Relaxed structures from a DFT study of these cases:
- an O vacancy with added F near the interface of amorphous Al2O3 on β-Ga2O3(-201)
- an O vacancy near the interface of amorphous Al2O3 on β-Ga2O3(-201)

They can include metastable forms and reference structures, such as a clean host or a free molecule. Learned potentials proposed many of the starting structures, and made any amorphous part.

A periodic cell (Al48FGa60O162, charge -1), relaxed in r2SCAN:
271
Lattice="10.5862 0 0 0.3246 10.5813 0 0 0 25.3893" pbc="T T T"
Al 0.441 9.944 0.034
Ga 5.932 8.694 0.107
Ga 3.649 6.673 0.2
Ga 7.818 0.141 0.444
Ga 9.858 2.263 0.35
Ga 1.663 4.253 0.434
O 3.351 4.868 0.838
O 5.422 6.95 0.784
O 7.566 9.078 1.047
O 0.963 2.689 1.103
O 0.362 5.525 1.085
O 4.733 9.947 1.127
O 9.574 0.477 1.205
O 6.184 4.021 1.184
O 8.354 6.134 1.179
O 6.632 1.427 1.291
O 3.852 1.911 1.252
O 2.59 7.69 1.3
O 10.467 8.494 1.328
O 1.828 10.433 1.328
O 8.792 3.383 1.427
Ga 6.432 5.892 2.016
Ga 4.319 3.766 2.089
Ga 2.06 1.606 2.235
Ga 8.668 8.025 2.184
Ga 3.196 9.274 2.171
Ga 1.019 7.183 2.25
Ga 5.053 0.786 2.419
Ga 7.252 2.898 2.5
Ga 9.367 4.944 2.482
Ga 10.829 10.11 2.639
O 4.926 5.31 3.137
O 2.755 3.208 3.18
O 7.104 7.357 3.164
O 3.303 0.386 3.31
O 5.489 2.523 3.347
O 9.879 6.713 3.269
O 7.659 4.633 3.376
O 2.056 6.031 3.44
O 4.271 8.188 3.431
O 1.477 8.831 3.419
O 0.619 1.075 3.501
O 9.242 9.443 3.464
O 6.439 10.255 3.525
O 8.313 1.764 3.616
O 10.51 3.93 3.582
Ga 3.771 6.494 3.959
Ga 5.974 8.532 4.019
Ga 1.65 4.355 4.077
Ga 7.781 0.098 4.162
Ga 10 2.263 4.155
Ga 9.757 6.88 5.138
Ga 3.197 0.521 5.162
Ga 5.38 2.645 5.203
Ga 7.565 4.765 5.22
Ga 1.386 8.952 5.257
O 4.899 0.956 5.73
O 9.271 5.205 5.739
O 0.854 7.276 5.748
O 7.078 3.078 5.763
O 3.073 9.431 5.759
O 4.229 3.842 5.946
O 1.499 4.485 5.943
O 6.414 5.963 5.948
O 3.67 6.603 5.87
O 5.868 8.707 5.904
O 7.693 0.256 6.004
O 2.068 1.716 5.971
O 9.878 2.388 6.004
O 8.614 8.056 5.953
O 10.799 10.167 5.986
Ga 4.862 5.381 6.948
Ga 4.11 8.349 6.945
Ga 0.513 1.133 6.992
Ga 8.117 2.024 7.021
Ga 2.689 3.251 6.982
Ga 10.301 4.14 6.994
Ga 1.91 6.23 6.96
Ga 7.062 7.487 6.964
Ga 9.242 9.587 6.993
Ga 6.265 10.48 6.981
O 9.331 0.774 8.01
O 6.56 1.44 8.01
O 0.933 2.898 8
O 8.745 3.567 8.017
O 3.12 5.021 7.989
O 0.363 5.656 8.008
O 5.291 7.122 7.976
O 2.54 7.776 7.958
O 7.473 9.227 7.994
O 4.729 9.886 7.983
O 1.559 0.059 8.213
O 3.741 2.186 8.205
O 5.91 4.316 8.205
O 8.101 6.417 8.209
O 10.287 8.518 8.216
Ga 3.255 0.503 8.764
Ga 5.421 2.644 8.793
Ga 7.592 4.757 8.806
Ga 9.793 6.844 8.793
Ga 1.398 8.957 8.775
Ga 5.199 7.253 9.846
Ga 9.224 0.908 9.87
Ga 0.819 3.039 9.863
Ga 3.008 5.152 9.862
Ga 7.374 9.363 9.86
O 0.342 1.347 10.401
O 2.525 3.464 10.396
O 4.705 5.581 10.422
O 6.896 7.677 10.408
O 9.07 9.8 10.408
O 5.892 0 10.598
O 3.15 0.638 10.619
O 8.068 2.115 10.626
O 10.246 4.237 10.626
O 1.85 6.341 10.65
O 4.031 8.444 10.601
O 1.281 9.087 10.629
O 5.327 2.776 10.65
O 7.505 4.884 10.666
O 9.692 6.984 10.654
Ga 1.385 0.278 11.635
Ga 4.673 9.988 11.619
Ga 6.518 1.529 11.652
Ga 3.565 2.414 11.663
Ga 8.702 3.651 11.666
Ga 5.734 4.523 11.705
Ga 0.291 5.761 11.686
Ga 7.926 6.627 11.703
Ga 2.484 7.873 11.656
Ga 10.113 8.733 11.664
O 2.018 1.81 12.629
O 10.739 10.28 12.626
O 4.772 1.181 12.696
O 6.967 3.289 12.734
O 4.159 3.963 12.655
O 6.361 6.061 12.678
O 8.557 8.172 12.656
O 2.911 9.608 12.654
O 7.567 0.444 12.83
O 9.76 2.566 12.824
O 1.339 4.671 12.846
O 9.155 5.407 12.76
O 0.707 7.526 12.769
O 5.731 8.906 12.791
O 3.501 6.838 12.918
Ga 9.263 0.893 13.374
Ga 0.861 2.997 13.408
Ga 5.199 7.269 13.431
Ga 7.401 9.353 13.416
Ga 3.003 5.153 13.466
Al 2.847 9.731 14.435
Al 4.703 1.221 14.508
Al 6.934 3.369 14.544
Al 9.181 5.481 14.591
Al 0.583 7.64 14.591
O 4.516 10.155 14.881
O 6.337 1.743 14.99
O 8.599 3.859 15.048
O 1.36 0.249 15.139
O 0.23 5.963 15.1
O 2.195 8.218 15.104
O 9.151 0.975 15.206
O 0.783 2.917 15.232
O 5.713 4.526 15.192
O 3.564 2.329 15.317
O 2.927 5.064 15.271
O 8.067 6.676 15.288
O 5.403 7.365 15.254
O 7.311 9.492 15.251
O 10.029 8.761 15.405
Al 6.486 6.079 15.902
Al 1.908 1.714 16.035
Al 7.336 0.668 16.133
Al 4.104 3.896 16.096
Al 5.607 9.043 16.132
Al 9.69 2.704 16.223
Al 10.568 10.35 16.218
Al 1.387 5.135 16.447
Al 8.504 8.291 16.436
Al 2.405 8.258 16.902
O 7.999 2.272 17.021
O 5.678 0.088 17.088
O 4.037 8.946 17.095
O 0.209 1.337 17.154
O 10.495 4.163 17.186
O 1.55 6.755 17.335
O 6.787 8.032 17.31
O 8.747 10.2 17.255
O 2.656 4.126 17.415
O 6.99 5.238 17.356
O 1.123 9.414 17.439
O 2.716 1.056 17.518
O 5.115 3.543 17.655
O 9.354 7.182 17.691
Al 4.114 0.038 18.005
Al 7.007 3.413 18.061
Al 1.264 0.338 18.323
Al 8.255 5.931 18.351
Al 3.804 4.063 18.727
Al 0.364 7.406 18.715
Al 7.72 0.494 18.839
Al 10.208 4.091 18.916
O 8.466 4.238 18.975
Al 6.608 8.2 19.094
F 3.156 9.806 19.128
O 6.674 1.97 19.151
O 10.65 5.731 19.557
O 4.642 0.483 19.719
O 4.147 5.512 19.677
O 7.487 6.755 19.705
O 1.98 7.728 19.728
O 4.931 8.234 19.723
O 7.507 9.566 19.698
O 0.406 2.893 19.91
O 10.254 8.585 19.917
O 0.928 0.236 19.983
O 8.974 0.688 20.001
O 3.47 2.907 20.02
Al 3.557 7.12 20.124
Al 5.301 2.067 20.311
Al 4.296 9.716 20.66
Al 1.912 3.044 20.83
Al 10.399 1.302 20.904
Al 1.149 9.118 20.871
Al 8.997 9.578 20.869
O 5.822 3.729 21.009
Al 4.997 5.284 21.349
Al 0.301 5.814 21.303
Al 7.954 6.465 21.388
O 1.643 4.654 21.672
O 2.825 9.43 21.745
O 4.02 6.826 21.822
O 9.208 5.217 21.853
O 8.609 7.998 21.912
O 5.441 1.513 22.033
O 1.524 1.824 21.98
O 0.821 7.307 22.047
O 10.519 10.217 21.969
O 6.362 6.256 22.062
O 5.39 9.338 22.066
O 9.418 2.197 22.276
O 8.073 10.446 22.4
Al 6.072 0.032 22.745
Al 5.591 3.15 22.804
O 4.265 4.405 22.792
Al 5.416 7.658 22.791
Al 8.855 3.742 22.922
Al 9.202 0.621 23.232
Al 2.618 4.768 23.168
O 7.167 3.728 23.547
Al 3.065 9.411 23.52
Al 8.57 8.335 23.641
Al 1.699 1.722 23.688
Al 0.92 7.371 23.762
O 6.859 7.995 23.965
O 3.011 0.529 24.108
O 2.034 3.411 24.161
O 2.139 6.121 24.243
O 4.212 8.146 24.191
O 9.8 7.063 24.267
O 1.497 8.951 24.277
O 0.202 1.034 24.385
O 9.731 4.146 24.433
O 9.383 9.727 24.449
O 5.235 2.437 24.454
O 6.124 10.494 24.511
O 8.221 1.665 24.706
Al 4.441 0.98 25.144
Al 6.794 2.875 25.174
Al 9.543 5.668 25.303

A periodic cell (Al48FGa60O162, charge -1), relaxed in r2SCAN:
271
Lattice="10.5862 0 0 0.3246 10.5813 0 0 0 25.3893" pbc="T T T"
Al 0.47 9.917 0.025
Ga 5.956 8.681 0.128
Ga 3.669 6.642 0.189
Ga 9.885 2.254 0.337
Ga 1.683 4.24 0.371
Ga 7.84 0.131 0.467
O 3.365 4.845 0.824
O 5.438 6.933 0.788
O 0.987 2.688 1.082
O 0.389 5.512 1.075
O 7.589 9.069 1.063
O 4.748 9.932 1.125
O 9.605 0.461 1.198
O 3.868 1.898 1.24
O 6.195 4.005 1.183
O 8.378 6.121 1.17
O 6.645 1.414 1.303
O 2.611 7.668 1.286
O 10.486 8.477 1.323
O 1.851 10.413 1.315
O 8.807 3.367 1.423
Ga 6.446 5.874 2.018
Ga 4.328 3.755 2.086
Ga 2.074 1.599 2.216
Ga 1.038 7.16 2.232
Ga 8.69 8.006 2.188
Ga 3.21 9.256 2.166
Ga 5.064 0.776 2.418
Ga 7.264 2.886 2.502
Ga 9.382 4.928 2.473
Ga 10.848 10.095 2.631
O 4.934 5.298 3.136
O 2.768 3.192 3.179
O 7.118 7.342 3.166
O 3.314 0.377 3.302
O 5.496 2.514 3.346
O 9.891 6.7 3.264
O 7.669 4.625 3.369
O 2.067 6.02 3.437
O 4.284 8.177 3.429
O 1.494 8.819 3.411
O 0.635 1.066 3.489
O 9.261 9.431 3.464
O 6.451 10.244 3.526
O 8.326 1.751 3.615
O 10.52 3.918 3.579
Ga 3.78 6.484 3.957
Ga 5.986 8.521 4.017
Ga 10.014 2.249 4.149
Ga 1.66 4.343 4.068
Ga 7.794 0.085 4.16
Ga 9.758 6.88 5.131
Ga 3.195 0.523 5.152
Ga 5.379 2.645 5.198
Ga 7.565 4.765 5.213
Ga 1.387 8.952 5.249
O 4.895 0.956 5.726
O 9.27 5.206 5.734
O 0.853 7.277 5.745
O 7.077 3.079 5.757
O 3.072 9.433 5.755
O 4.229 3.842 5.945
O 1.499 4.485 5.936
O 6.415 5.961 5.948
O 3.67 6.603 5.867
O 5.867 8.705 5.902
O 7.692 0.254 6.001
O 2.067 1.716 5.967
O 9.878 2.386 5.999
O 8.614 8.054 5.951
O 10.799 10.166 5.982
Ga 4.859 5.382 6.947
Ga 4.107 8.35 6.939
Ga 0.51 1.134 6.989
Ga 8.114 2.024 7.014
Ga 2.686 3.252 6.978
Ga 10.299 4.141 6.985
Ga 1.908 6.231 6.954
Ga 7.06 7.488 6.962
Ga 9.24 9.587 6.991
Ga 6.262 10.48 6.974
O 9.326 0.777 8.006
O 6.556 1.442 8.006
O 0.927 2.902 7.994
O 8.741 3.57 8.012
O 3.115 5.026 7.986
O 0.36 5.658 8.005
O 5.287 7.125 7.974
O 2.537 7.778 7.955
O 7.468 9.228 7.991
O 4.725 9.887 7.982
O 1.554 0.062 8.212
O 3.736 2.189 8.203
O 5.905 4.319 8.207
O 8.097 6.422 8.213
O 10.284 8.521 8.215
Ga 3.25 0.505 8.761
Ga 5.416 2.645 8.79
Ga 7.588 4.76 8.804
Ga 9.79 6.847 8.793
Ga 1.395 8.959 8.774
Ga 5.182 7.265 9.841
Ga 9.208 0.917 9.866
Ga 0.799 3.055 9.855
Ga 2.99 5.167 9.857
Ga 7.358 9.373 9.855
O 0.323 1.363 10.395
O 2.505 3.479 10.388
O 4.686 5.596 10.421
O 6.877 7.69 10.412
O 9.053 9.81 10.403
O 5.872 0.008 10.595
O 3.133 0.649 10.617
O 8.047 2.126 10.618
O 5.309 2.783 10.648
O 10.222 4.252 10.619
O 1.832 6.359 10.646
O 4.016 8.455 10.602
O 1.267 9.099 10.628
O 7.483 4.901 10.667
O 9.679 7 10.656
Ga 1.365 0.294 11.631
Ga 6.497 1.538 11.646
Ga 4.654 10 11.618
Ga 3.546 2.427 11.655
Ga 8.678 3.664 11.657
Ga 5.712 4.54 11.703
Ga 0.268 5.782 11.681
Ga 7.903 6.642 11.707
Ga 2.464 7.889 11.658
Ga 10.097 8.746 11.667
O 1.993 1.835 12.615
O 4.135 3.979 12.642
O 10.71 10.302 12.604
O 4.748 1.187 12.701
O 6.945 3.308 12.73
O 6.334 6.082 12.688
O 8.537 8.187 12.655
O 2.896 9.621 12.656
O 7.541 0.455 12.823
O 9.725 2.583 12.822
O 1.312 4.695 12.826
O 9.133 5.426 12.763
O 0.699 7.553 12.792
O 5.703 8.928 12.809
O 3.475 6.859 12.925
Ga 9.238 0.905 13.369
Ga 0.829 3.024 13.381
Ga 2.975 5.165 13.45
Ga 5.169 7.293 13.44
Ga 7.383 9.366 13.417
Al 2.814 9.743 14.433
Al 4.685 1.234 14.512
Al 6.909 3.389 14.536
Al 9.158 5.513 14.592
Al 0.589 7.662 14.626
O 4.476 10.17 14.926
O 1.283 0.276 15.035
O 6.318 1.766 14.988
O 8.569 3.891 15.065
O 0.204 5.987 15.117
O 9.089 0.98 15.193
O 0.76 2.957 15.204
O 5.675 4.544 15.171
O 2.882 5.083 15.248
O 2.192 8.26 15.174
O 3.541 2.37 15.288
O 8.026 6.697 15.285
O 5.354 7.394 15.276
O 7.292 9.497 15.252
O 10.015 8.775 15.424
Al 1.883 1.705 15.917
Al 6.441 6.086 15.869
Al 7.341 0.694 16.117
Al 4.069 3.94 16.095
Al 9.677 2.759 16.229
Al 5.587 9.053 16.158
Al 10.541 10.376 16.223
Al 8.476 8.323 16.433
Al 1.377 5.194 16.479
O 7.983 2.289 17.047
Al 2.352 8.367 17.003
O 5.698 0.128 17.059
O 0.146 1.409 17.072
O 10.502 4.176 17.232
O 2.716 0.905 17.31
O 1.477 6.839 17.34
O 6.761 8.091 17.336
O 4.018 9.004 17.258
O 8.733 10.221 17.257
O 2.733 4.308 17.435
O 6.885 5.287 17.352
O 1.112 9.568 17.461
O 5.107 3.509 17.645
O 9.293 7.203 17.693
Al 4.149 0.119 17.899
Al 6.96 3.411 18.065
Al 1.214 0.638 18.308
Al 8.151 5.982 18.331
Al 3.867 4.145 18.747
Al 0.303 7.418 18.704
Al 7.747 0.519 18.84
F 1.761 2.324 18.906
O 8.379 4.299 18.945
Al 10.119 4.124 18.963
Al 6.589 8.264 19.114
O 6.605 1.923 19.157
O 10.651 5.768 19.548
O 2.09 7.91 19.623
O 4.326 0.471 19.658
O 4.261 5.607 19.651
O 7.451 6.81 19.721
O 4.899 8.36 19.731
O 7.492 9.622 19.724
O 1.051 0.172 19.944
O 10.262 8.585 19.916
O 9.038 0.681 19.968
O 3.636 3.07 20.139
Al 3.596 7.178 20.131
O 10.647 3.064 20.226
Al 5.238 2.116 20.315
Al 1.871 2.982 20.619
Al 1.192 9.144 20.806
Al 4.378 9.737 20.792
Al 10.414 1.314 20.946
Al 9.023 9.588 20.879
O 5.931 3.743 21.041
Al 5.051 5.291 21.347
Al 0.328 5.729 21.291
Al 7.984 6.474 21.387
O 1.72 4.625 21.58
O 4.071 6.853 21.816
O 2.874 9.429 21.753
O 1.551 1.811 21.889
O 9.218 5.213 21.861
O 8.633 8.01 21.92
O 10.56 10.218 21.947
O 5.418 1.486 21.998
O 0.876 7.244 21.991
O 6.406 6.261 22.086
O 5.48 9.331 22.111
O 9.416 2.151 22.347
O 8.108 10.467 22.392
Al 6.124 0.06 22.775
Al 5.633 3.154 22.796
O 4.329 4.428 22.803
Al 5.463 7.64 22.826
Al 8.879 3.724 22.919
Al 2.65 4.717 23.095
Al 9.232 0.594 23.256
Al 3.08 9.385 23.538
Al 1.716 1.698 23.605
O 7.202 3.714 23.57
Al 0.956 7.325 23.71
Al 8.604 8.298 23.659
O 6.897 7.973 24
O 3.032 0.512 24.083
O 2.06 3.374 24.107
O 2.162 6.066 24.206
O 9.839 7.033 24.246
O 4.238 8.131 24.197
O 1.512 8.907 24.258
O 0.243 1.002 24.368
O 5.269 2.409 24.432
O 9.77 4.125 24.433
O 9.41 9.7 24.447
O 6.153 10.486 24.527
O 8.239 1.639 24.729
Al 4.452 0.969 25.135
Al 6.817 2.859 25.18
Al 9.572 5.651 25.298

A periodic cell (Al48FGa60O162, charge -1), relaxed in r2SCAN:
271
Lattice="10.5862 0 0 0.3246 10.5813 0 0 0 25.3893" pbc="T T T"
Ga 5.973 8.678 0.105
Al 0.468 9.911 0.051
Ga 3.679 6.662 0.2
Ga 9.88 2.252 0.347
Ga 7.846 0.134 0.45
Ga 1.679 4.25 0.4
O 3.367 4.861 0.828
O 5.452 6.939 0.79
O 0.985 2.689 1.092
O 0.378 5.522 1.066
O 7.587 9.079 1.065
O 4.761 9.935 1.127
O 9.595 0.477 1.216
O 3.882 1.907 1.233
O 6.194 4.002 1.157
O 8.377 6.128 1.164
O 6.647 1.423 1.278
O 2.616 7.678 1.3
O 10.488 8.484 1.339
O 1.843 10.419 1.335
O 8.818 3.374 1.423
Ga 6.46 5.88 2.013
Ga 4.336 3.758 2.075
Ga 2.079 1.603 2.221
Ga 1.039 7.173 2.243
Ga 8.691 8.017 2.182
Ga 3.22 9.267 2.167
Ga 5.072 0.78 2.405
Ga 7.268 2.891 2.477
Ga 9.391 4.939 2.457
Ga 10.848 10.108 2.648
O 4.943 5.301 3.13
O 2.773 3.2 3.175
O 7.127 7.349 3.17
O 3.319 0.386 3.3
O 5.504 2.52 3.336
O 9.894 6.706 3.262
O 7.668 4.633 3.353
O 2.071 6.025 3.437
O 4.288 8.184 3.433
O 1.495 8.825 3.421
O 0.638 1.078 3.502
O 9.261 9.438 3.472
O 6.452 10.256 3.526
O 8.322 1.765 3.612
O 10.522 3.931 3.578
Ga 3.787 6.488 3.951
Ga 5.993 8.53 4.013
Ga 10.01 2.264 4.144
Ga 1.664 4.348 4.067
Ga 7.795 0.097 4.157
Ga 3.197 0.527 5.15
Ga 9.757 6.884 5.127
Ga 5.381 2.65 5.187
Ga 7.563 4.772 5.197
Ga 1.389 8.954 5.255
O 4.896 0.964 5.727
O 9.265 5.212 5.732
O 0.851 7.28 5.748
O 7.075 3.088 5.755
O 3.073 9.44 5.76
O 4.229 3.844 5.942
O 1.499 4.488 5.936
O 6.415 5.965 5.945
O 3.671 6.606 5.865
O 5.869 8.711 5.901
O 7.692 0.262 6
O 2.069 1.719 5.969
O 9.876 2.393 5.997
O 8.615 8.058 5.952
O 10.8 10.169 5.985
Ga 4.86 5.385 6.941
Ga 4.109 8.353 6.937
Ga 0.51 1.139 6.986
Ga 8.113 2.031 7.009
Ga 2.687 3.255 6.975
Ga 10.296 4.146 6.981
Ga 1.909 6.233 6.952
Ga 7.06 7.492 6.958
Ga 9.239 9.592 6.987
Ga 6.262 10.486 6.972
O 9.325 0.783 8.003
O 6.556 1.447 8.006
O 0.925 2.905 7.993
O 8.74 3.574 8.013
O 3.114 5.027 7.986
O 0.359 5.66 8.005
O 5.286 7.128 7.974
O 2.537 7.781 7.956
O 7.468 9.234 7.99
O 4.726 9.891 7.983
O 1.551 0.068 8.215
O 3.732 2.194 8.207
O 5.9 4.324 8.208
O 8.094 6.428 8.212
O 10.281 8.527 8.216
Ga 3.25 0.508 8.76
Ga 5.414 2.649 8.787
Ga 7.585 4.765 8.798
Ga 9.789 6.852 8.787
Ga 1.393 8.963 8.77
Ga 5.178 7.267 9.841
Ga 9.203 0.923 9.859
Ga 0.796 3.056 9.852
Ga 2.987 5.165 9.855
Ga 7.355 9.378 9.853
O 0.317 1.367 10.399
O 2.499 3.48 10.396
O 4.681 5.598 10.426
O 6.872 7.695 10.412
O 9.049 9.817 10.406
O 5.866 0.008 10.597
O 3.128 0.648 10.618
O 8.043 2.128 10.618
O 5.302 2.785 10.648
O 10.221 4.255 10.618
O 4.012 8.455 10.609
O 1.263 9.101 10.626
O 7.479 4.906 10.662
O 1.833 6.356 10.652
O 9.678 7.004 10.65
Ga 1.362 0.292 11.623
Ga 6.49 1.541 11.643
Ga 4.651 10 11.623
Ga 3.541 2.423 11.656
Ga 8.674 3.67 11.651
Ga 5.708 4.542 11.702
Ga 0.266 5.781 11.68
Ga 7.898 6.645 11.699
Ga 2.461 7.888 11.66
Ga 10.094 8.748 11.659
O 1.992 1.825 12.627
O 10.714 10.299 12.619
O 4.739 1.184 12.702
O 6.941 3.311 12.721
O 4.134 3.972 12.652
O 6.331 6.083 12.693
O 8.537 8.187 12.654
O 2.88 9.622 12.659
O 7.534 0.452 12.817
O 9.726 2.588 12.814
O 1.31 4.691 12.837
O 9.128 5.436 12.753
O 0.693 7.553 12.781
O 5.7 8.923 12.814
O 3.472 6.859 12.937
Ga 9.227 0.912 13.348
Ga 0.829 3.016 13.386
Ga 7.381 9.362 13.418
Ga 2.976 5.164 13.454
Ga 5.168 7.29 13.455
Al 2.794 9.748 14.434
Al 4.677 1.22 14.516
Al 6.903 3.394 14.527
Al 9.145 5.526 14.58
Al 0.567 7.664 14.608
O 4.456 10.157 14.906
O 6.311 1.77 14.955
O 8.566 3.902 15.027
O 1.302 0.274 15.127
O 0.196 5.99 15.095
O 9.098 0.992 15.178
O 0.748 2.938 15.211
O 5.672 4.538 15.185
O 2.169 8.255 15.159
O 3.535 2.322 15.349
O 2.889 5.063 15.258
O 8.014 6.701 15.299
O 5.344 7.387 15.297
O 7.285 9.493 15.251
O 9.991 8.777 15.408
Al 6.437 6.075 15.891
Al 1.86 1.735 16.011
Al 7.305 0.715 16.119
Al 4.066 3.91 16.109
Al 9.643 2.765 16.195
Al 5.573 9.067 16.154
Al 10.514 10.38 16.176
Al 1.365 5.168 16.441
Al 8.453 8.322 16.445
O 5.642 0.172 16.976
O 7.966 2.332 16.983
Al 2.346 8.329 16.978
O 0.114 1.4 17.121
O 10.478 4.194 17.169
O 3.962 9.067 17.229
O 1.493 6.797 17.318
O 8.711 10.244 17.25
O 2.652 4.188 17.422
O 6.928 5.269 17.363
O 6.734 8.124 17.36
O 1.055 9.496 17.441
O 2.61 1.05 17.537
O 5.092 3.547 17.66
O 9.303 7.202 17.703
Al 4.117 0.165 17.875
Al 6.975 3.421 18.067
Al 1.088 0.455 18.3
Al 8.182 5.97 18.355
Al 3.807 4.141 18.743
Al 0.341 7.395 18.698
Al 7.78 0.502 18.862
Al 10.202 4.102 18.903
O 8.452 4.276 18.963
O 6.673 1.926 19.118
Al 6.543 8.286 19.155
O 4.511 0.449 19.553
O 10.695 5.73 19.553
O 2.071 7.889 19.588
O 4.141 5.615 19.658
O 7.418 6.792 19.712
O 7.541 9.603 19.736
O 0.431 2.852 19.834
O 4.867 8.428 19.775
O 9.124 0.641 19.935
O 10.303 8.577 19.898
O 1.179 0.169 19.971
O 3.46 2.944 19.983
Al 3.594 7.251 20.167
Al 5.278 2.021 20.293
Al 1.919 3.02 20.808
Al 1.22 9.071 20.849
Al 10.492 1.255 20.933
O 5.784 3.747 20.913
Al 9.062 9.519 20.861
Al 4.302 9.962 20.901
Al 4.987 5.299 21.326
Al 0.306 5.766 21.306
Al 7.955 6.417 21.373
F 3.682 0.907 21.745
O 1.657 4.622 21.663
O 9.22 5.158 21.819
O 4.055 6.828 21.839
O 2.829 9.266 21.79
O 5.973 1.54 21.919
O 8.681 7.918 21.861
O 10.597 10.191 21.938
O 1.375 1.872 21.986
O 0.877 7.268 21.991
O 6.379 6.226 22.071
O 5.488 9.335 22.111
O 9.375 2.133 22.256
O 8.185 10.246 22.477
Al 5.685 3.136 22.725
Al 6.19 0.027 22.763
O 4.301 4.369 22.758
Al 5.46 7.648 22.804
Al 8.879 3.695 22.917
Al 2.658 4.731 23.15
Al 9.27 0.586 23.251
O 7.198 3.746 23.545
Al 8.594 8.39 23.567
Al 3.071 9.367 23.562
Al 1.727 1.689 23.672
Al 0.942 7.338 23.721
O 6.909 7.974 23.966
O 2.085 3.373 24.147
O 2.979 0.474 24.189
O 2.158 6.085 24.219
O 9.825 7.053 24.218
O 4.249 8.125 24.212
O 1.505 8.902 24.291
O 0.225 1.016 24.382
O 5.257 2.386 24.364
O 9.768 4.132 24.416
O 9.444 9.705 24.483
O 6.17 10.484 24.519
O 8.239 1.65 24.697
Al 4.458 0.959 25.125
Al 6.79 2.856 25.14
Al 9.56 5.673 25.27
